Relaxed structures from a DFT study of MoOCl4 adsorbed on amorphous SiO2 with 4.1 OH per nm²

They can include metastable forms and reference structures, such as a clean host or a free molecule. Learned potentials proposed many of the starting structures, and made any amorphous part.

A slab (Cl4H12MoO61Si29), relaxed in r2SCAN+rVV10 with the first 34 atoms held:
107
Lattice="12.0481 0 0 -0.1842 12.0409 0 0 0 32" pbc="T T F"
H 6.495 8.504 5
H 1.397 2.37 5.221
H 5.891 4.253 5.189
H 11.44 11.547 5.236
O 0.269 11.591 5.618
O 0.771 2.226 5.933
O 8.161 3.645 6.092
H 10.633 4.226 6.212
Si 6.606 3.958 6.436
Si 6.571 8.685 6.449
Si 0.771 0.764 6.654
O 7.192 10.182 6.744
H 2.94 4.14 6.884
Si 9.444 3.98 7.027
O 5.941 2.668 7.147
O 7.549 7.546 7.092
O 5.076 8.57 7.086
O 2.237 0.405 7.21
O 6.488 5.182 7.481
O 9.145 0.083 7.704
O 11.695 0.874 7.784
O 9.067 5.368 7.81
O 3.884 10.753 7.875
O 9.703 2.679 7.951
Si 7.654 6.183 7.968
Si 7.948 10.878 8
Si 3.326 0.06 8.346
Si 10.2 1.178 8.301
Si 4.285 9.267 8.312
O 8.806 9.659 8.647
O 2.967 8.441 8.835
O 6.863 11.426 9.101
O 5.329 9.28 9.562
O 2.308 11.819 9.685
Si 3.01 4.295 8.331
O 3.002 5.891 8.461
O 4.472 1.165 8.662
Si 5.363 2.518 8.667
O 4.382 3.749 8.987
O 1.805 3.589 9.157
O 7.312 6.428 9.53
Si 2.849 7.02 9.574
O 6.534 2.637 9.8
O 10.344 1.091 9.903
Si 9.202 9.473 10.214
O 1.409 6.788 10.289
O 10.69 9.989 10.494
O 11.731 3.268 10.556
O 4.137 7.026 10.573
Si 1.299 3.306 10.673
O 8.998 7.96 10.715
Si 7.106 11.484 10.706
O 9.049 3.171 10.8
Si 10.46 2.347 10.929
Si 4.959 8.401 10.911
O 7.942 0.865 11.04
Si 7.606 2.44 11.001
Si 7.651 7.086 10.958
Si 2.017 0.28 11.144
O 8.19 10.367 11.102
O 1.955 1.913 11.221
O 0.344 11.774 11.37
O 6.405 7.997 11.497
O 1.695 4.568 11.648
O 5.871 11.297 11.734
Si 1.183 6.117 11.754
O 3.96 9.253 11.847
Si 11.436 10.565 11.807
O 7.934 6.025 12.137
O 0.238 9.3 12.348
O 2.777 11.624 12.268
O 10.75 1.802 12.412
O 11.72 6.135 12.362
O 7.103 2.769 12.512
O 1.969 7.165 12.73
O 10.382 11.212 12.875
Si 3.369 10.274 12.957
Si 1.176 8.454 13.369
Si 5.956 11.249 13.385
Si 10.313 0.675 13.488
H 8.028 10.402 13.565
Si 8.259 6.384 13.697
O 9.7 7.145 13.74
O 8.745 0.965 13.765
Si 7.371 1.825 13.823
O 6.216 0.716 13.94
Si 11.207 6.606 13.851
O 2.281 9.501 13.884
O 7.132 10.244 13.884
O 4.574 10.657 13.943
H 7.017 8.206 14.202
O 7.12 7.265 14.4
O 0.151 7.767 14.429
O 8.426 4.974 14.504
O 11.179 0.766 14.838
H 7.598 3.711 14.948
H 9.289 4.857 14.94
O 11.137 5.34 14.873
O 7.292 2.778 15.141
H 11.914 5.009 15.328
H 10.844 1.321 15.555
Cl 8.054 0.236 16.803
Cl 9.785 2.926 16.925
Cl 5.319 1.894 17.349
Mo 7.539 2.364 17.514
Cl 7.124 4.618 17.522
O 7.778 2.147 19.134

A slab (Cl4H12MoO61Si29), relaxed in r2SCAN+rVV10 with the first 34 atoms held:
107
Lattice="12.0481 0 0 -0.1842 12.0409 0 0 0 32" pbc="T T F"
H 6.495 8.504 5
H 1.397 2.37 5.221
H 5.891 4.253 5.189
H 11.44 11.547 5.236
O 0.269 11.591 5.618
O 0.771 2.226 5.933
O 8.161 3.645 6.092
H 10.633 4.226 6.212
Si 6.606 3.958 6.436
Si 6.571 8.685 6.449
Si 0.771 0.764 6.654
O 7.192 10.182 6.744
H 2.94 4.14 6.884
Si 9.444 3.98 7.027
O 5.941 2.668 7.147
O 7.549 7.546 7.092
O 5.076 8.57 7.086
O 2.237 0.405 7.21
O 6.488 5.182 7.481
O 9.145 0.083 7.704
O 11.695 0.874 7.784
O 9.067 5.368 7.81
O 3.884 10.753 7.875
O 9.703 2.679 7.951
Si 7.654 6.183 7.968
Si 7.948 10.878 8
Si 3.326 0.06 8.346
Si 10.2 1.178 8.301
Si 4.285 9.267 8.312
O 8.806 9.659 8.647
O 2.967 8.441 8.835
O 6.863 11.426 9.101
O 5.329 9.28 9.562
O 2.308 11.819 9.685
Si 3.024 4.3 8.328
O 3.033 5.897 8.446
O 4.47 1.163 8.657
Si 5.366 2.511 8.666
O 4.39 3.746 8.99
O 1.811 3.613 9.155
O 7.324 6.417 9.537
Si 2.856 7.016 9.565
O 6.538 2.6 9.793
O 10.355 1.106 9.903
Si 9.193 9.473 10.217
O 1.411 6.769 10.264
O 11.726 3.304 10.528
O 10.665 10.016 10.528
O 4.137 7.027 10.572
Si 1.295 3.322 10.664
O 9.005 7.958 10.713
Si 7.104 11.49 10.703
O 9.035 3.184 10.768
Si 10.456 2.385 10.904
Si 4.964 8.398 10.911
Si 7.61 2.425 10.998
Si 7.662 7.076 10.967
Si 2.001 0.281 11.138
O 7.976 0.852 11.054
O 8.16 10.346 11.105
O 1.928 1.913 11.192
O 0.327 11.787 11.392
O 6.409 7.984 11.494
O 1.696 4.573 11.654
Si 1.186 6.126 11.742
O 5.857 11.322 11.718
Si 11.39 10.608 11.848
O 3.975 9.254 11.852
O 7.964 6.042 12.165
O 2.766 11.621 12.257
O 10.74 1.872 12.398
O 11.729 6.14 12.359
O 0.169 9.345 12.432
O 7.098 2.76 12.492
O 1.96 7.21 12.688
O 10.315 11.288 12.889
Si 3.374 10.28 12.952
Cl 4.833 5.125 13.264
Si 1.162 8.47 13.376
H 7.996 10.314 13.362
Si 5.967 11.252 13.367
Si 10.307 0.776 13.494
Si 8.271 6.418 13.728
O 9.733 7.142 13.777
O 7.15 10.225 13.819
O 8.784 1.128 13.905
Si 7.338 1.899 13.872
Cl 3.559 2.324 13.893
Si 11.233 6.582 13.863
O 2.281 9.512 13.879
O 4.579 10.677 13.935
O 6.284 0.688 13.954
H 7.043 8.283 14.144
O 7.153 7.353 14.393
O 0.18 7.74 14.447
O 8.391 5.043 14.598
O 11.315 0.984 14.742
H 9.288 4.873 14.929
O 11.175 5.295 14.86
O 7.019 2.857 15.122
H 7.428 3.746 15.057
Mo 3.877 4.215 15.132
H -0.057 4.852 15.109
O 2.362 4.901 15.145
H 11.285 0.377 15.483
Cl 5.156 5.645 16.355
Cl 3.845 2.843 16.966

A slab (Cl4H12MoO61Si29), relaxed in r2SCAN+rVV10 with the first 34 atoms held:
107
Lattice="12.0481 0 0 -0.1842 12.0409 0 0 0 32" pbc="T T F"
H 6.495 8.504 5
H 1.397 2.37 5.221
H 5.891 4.253 5.189
H 11.44 11.547 5.236
O 0.269 11.591 5.618
O 0.771 2.226 5.933
O 8.161 3.645 6.092
H 10.633 4.226 6.212
Si 6.606 3.958 6.436
Si 6.571 8.685 6.449
Si 0.771 0.764 6.654
O 7.192 10.182 6.744
H 2.94 4.14 6.884
Si 9.444 3.98 7.027
O 5.941 2.668 7.147
O 7.549 7.546 7.092
O 5.076 8.57 7.086
O 2.237 0.405 7.21
O 6.488 5.182 7.481
O 9.145 0.083 7.704
O 11.695 0.874 7.784
O 9.067 5.368 7.81
O 3.884 10.753 7.875
O 9.703 2.679 7.951
Si 7.654 6.183 7.968
Si 7.948 10.878 8
Si 3.326 0.06 8.346
Si 10.2 1.178 8.301
Si 4.285 9.267 8.312
O 8.806 9.659 8.647
O 2.967 8.441 8.835
O 6.863 11.426 9.101
O 5.329 9.28 9.562
O 2.308 11.819 9.685
Si 3.009 4.29 8.331
O 2.982 5.884 8.474
O 4.47 1.167 8.66
Si 5.365 2.517 8.67
O 4.385 3.752 8.987
O 1.806 3.569 9.147
O 7.317 6.418 9.535
Si 2.844 7.024 9.578
O 6.528 2.624 9.811
O 10.354 1.092 9.901
Si 9.198 9.469 10.214
O 1.403 6.821 10.3
O 11.728 3.276 10.55
O 10.685 9.989 10.499
O 4.136 7.026 10.572
Si 1.295 3.305 10.664
O 8.999 7.956 10.711
Si 7.108 11.486 10.704
O 9.045 3.176 10.773
Si 10.454 2.358 10.915
Si 4.96 8.399 10.91
O 7.968 0.857 11.031
Si 7.613 2.429 11.007
Si 7.654 7.08 10.963
Si 2.014 0.279 11.144
O 8.18 10.357 11.103
O 1.945 1.912 11.221
O 0.344 11.768 11.381
O 6.405 7.993 11.492
O 1.692 4.581 11.619
O 5.867 11.317 11.728
Si 1.172 6.123 11.75
O 3.962 9.25 11.848
Si 11.433 10.558 11.813
O 7.936 6.042 12.164
O 2.78 11.628 12.266
O 10.729 1.816 12.401
O 11.714 6.148 12.36
O 0.236 9.291 12.351
O 7.143 2.747 12.521
O 1.971 7.145 12.752
O 10.374 11.204 12.884
Si 3.374 10.278 12.954
Cl 4.877 5.018 13.308
Si 1.178 8.449 13.374
Si 5.958 11.271 13.38
Si 10.316 0.687 13.473
H 8.02 10.406 13.49
Si 8.248 6.453 13.719
O 9.706 7.188 13.727
O 8.757 0.925 13.814
Si 7.395 1.842 13.874
Si 11.199 6.614 13.853
O 2.277 9.51 13.877
O 7.141 10.254 13.857
O 4.58 10.663 13.939
O 6.234 0.721 13.953
H 7.045 8.336 14.13
O 7.129 7.399 14.367
O 0.151 7.771 14.436
Cl 2.569 3.191 14.489
O 8.37 5.104 14.621
O 11.277 0.933 14.749
O 11.119 5.341 14.861
H 9.27 4.947 14.954
H 7.565 3.693 15.058
O 7.308 2.757 15.177
Mo 3.753 4.988 15.278
H 11.905 5.077 15.358
H 11.198 0.37 15.519
Cl 4.113 7.22 15.484
O 4.813 4.325 16.35
Cl 1.84 5.374 16.576

A slab (Cl4H12MoO61Si29), relaxed in r2SCAN+rVV10 with the first 34 atoms held:
107
Lattice="12.0481 0 0 -0.1842 12.0409 0 0 0 32" pbc="T T F"
H 6.495 8.504 5
H 1.397 2.37 5.221
H 5.891 4.253 5.189
H 11.44 11.547 5.236
O 0.269 11.591 5.618
O 0.771 2.226 5.933
O 8.161 3.645 6.092
H 10.633 4.226 6.212
Si 6.606 3.958 6.436
Si 6.571 8.685 6.449
Si 0.771 0.764 6.654
O 7.192 10.182 6.744
H 2.94 4.14 6.884
Si 9.444 3.98 7.027
O 5.941 2.668 7.147
O 7.549 7.546 7.092
O 5.076 8.57 7.086
O 2.237 0.405 7.21
O 6.488 5.182 7.481
O 9.145 0.083 7.704
O 11.695 0.874 7.784
O 9.067 5.368 7.81
O 3.884 10.753 7.875
O 9.703 2.679 7.951
Si 7.654 6.183 7.968
Si 7.948 10.878 8
Si 3.326 0.06 8.346
Si 10.2 1.178 8.301
Si 4.285 9.267 8.312
O 8.806 9.659 8.647
O 2.967 8.441 8.835
O 6.863 11.426 9.101
O 5.329 9.28 9.562
O 2.308 11.819 9.685
Si 3.017 4.294 8.334
O 3.007 5.889 8.473
O 4.473 1.163 8.661
Si 5.372 2.512 8.673
O 4.389 3.745 8.989
O 1.809 3.592 9.163
O 7.317 6.419 9.534
Si 2.85 7.024 9.581
O 6.539 2.611 9.815
O 10.359 1.092 9.903
Si 9.203 9.458 10.205
O 1.411 6.801 10.298
O 10.702 9.97 10.443
O 11.737 3.27 10.575
O 4.137 7.034 10.582
Si 1.306 3.316 10.681
O 9.004 7.949 10.71
Si 7.115 11.484 10.703
O 9.058 3.165 10.802
Si 10.467 2.348 10.93
Si 4.963 8.405 10.914
O 7.984 0.849 11.041
Si 7.619 2.422 11.021
Si 7.653 7.078 10.965
Si 2.017 0.289 11.141
O 8.193 10.354 11.099
O 1.962 1.92 11.222
O 0.333 11.795 11.357
O 6.414 8.006 11.487
O 1.69 4.583 11.65
Si 11.452 10.55 11.745
O 5.876 11.321 11.727
Si 1.175 6.129 11.763
O 3.973 9.264 11.853
O 7.926 6.04 12.164
O 0.29 9.317 12.287
O 2.768 11.629 12.265
O 10.757 1.784 12.418
O 11.708 6.167 12.36
O 7.146 2.736 12.534
O 1.969 7.165 12.745
O 10.348 11.153 12.804
Si 3.378 10.289 12.959
H 7.97 10.268 13.325
Si 10.303 0.616 13.423
Si 1.186 8.47 13.351
Si 5.971 11.264 13.38
Si 8.226 6.461 13.722
O 9.666 7.247 13.713
O 8.799 0.951 13.845
Si 11.163 6.676 13.83
O 7.147 10.228 13.828
Si 7.414 1.847 13.895
O 2.287 9.514 13.882
O 4.58 10.689 13.94
O 6.279 0.704 13.971
H 6.994 8.311 14.16
O 7.075 7.368 14.365
O 0.108 7.851 14.392
Cl 1.07 3.121 14.612
O 8.388 5.11 14.612
O 11.303 0.581 14.744
H 11.774 4.768 14.903
H 9.3 4.983 14.931
O 11.077 5.444 14.878
H 11.32 11.713 14.998
H 7.583 3.7 15.078
O 7.33 2.762 15.193
Cl 2.154 0.374 15.714
Mo 0.515 1.796 16.479
Cl 10.553 2.888 16.581
O 1.347 2.614 17.645
Cl 11.704 0.07 17.721
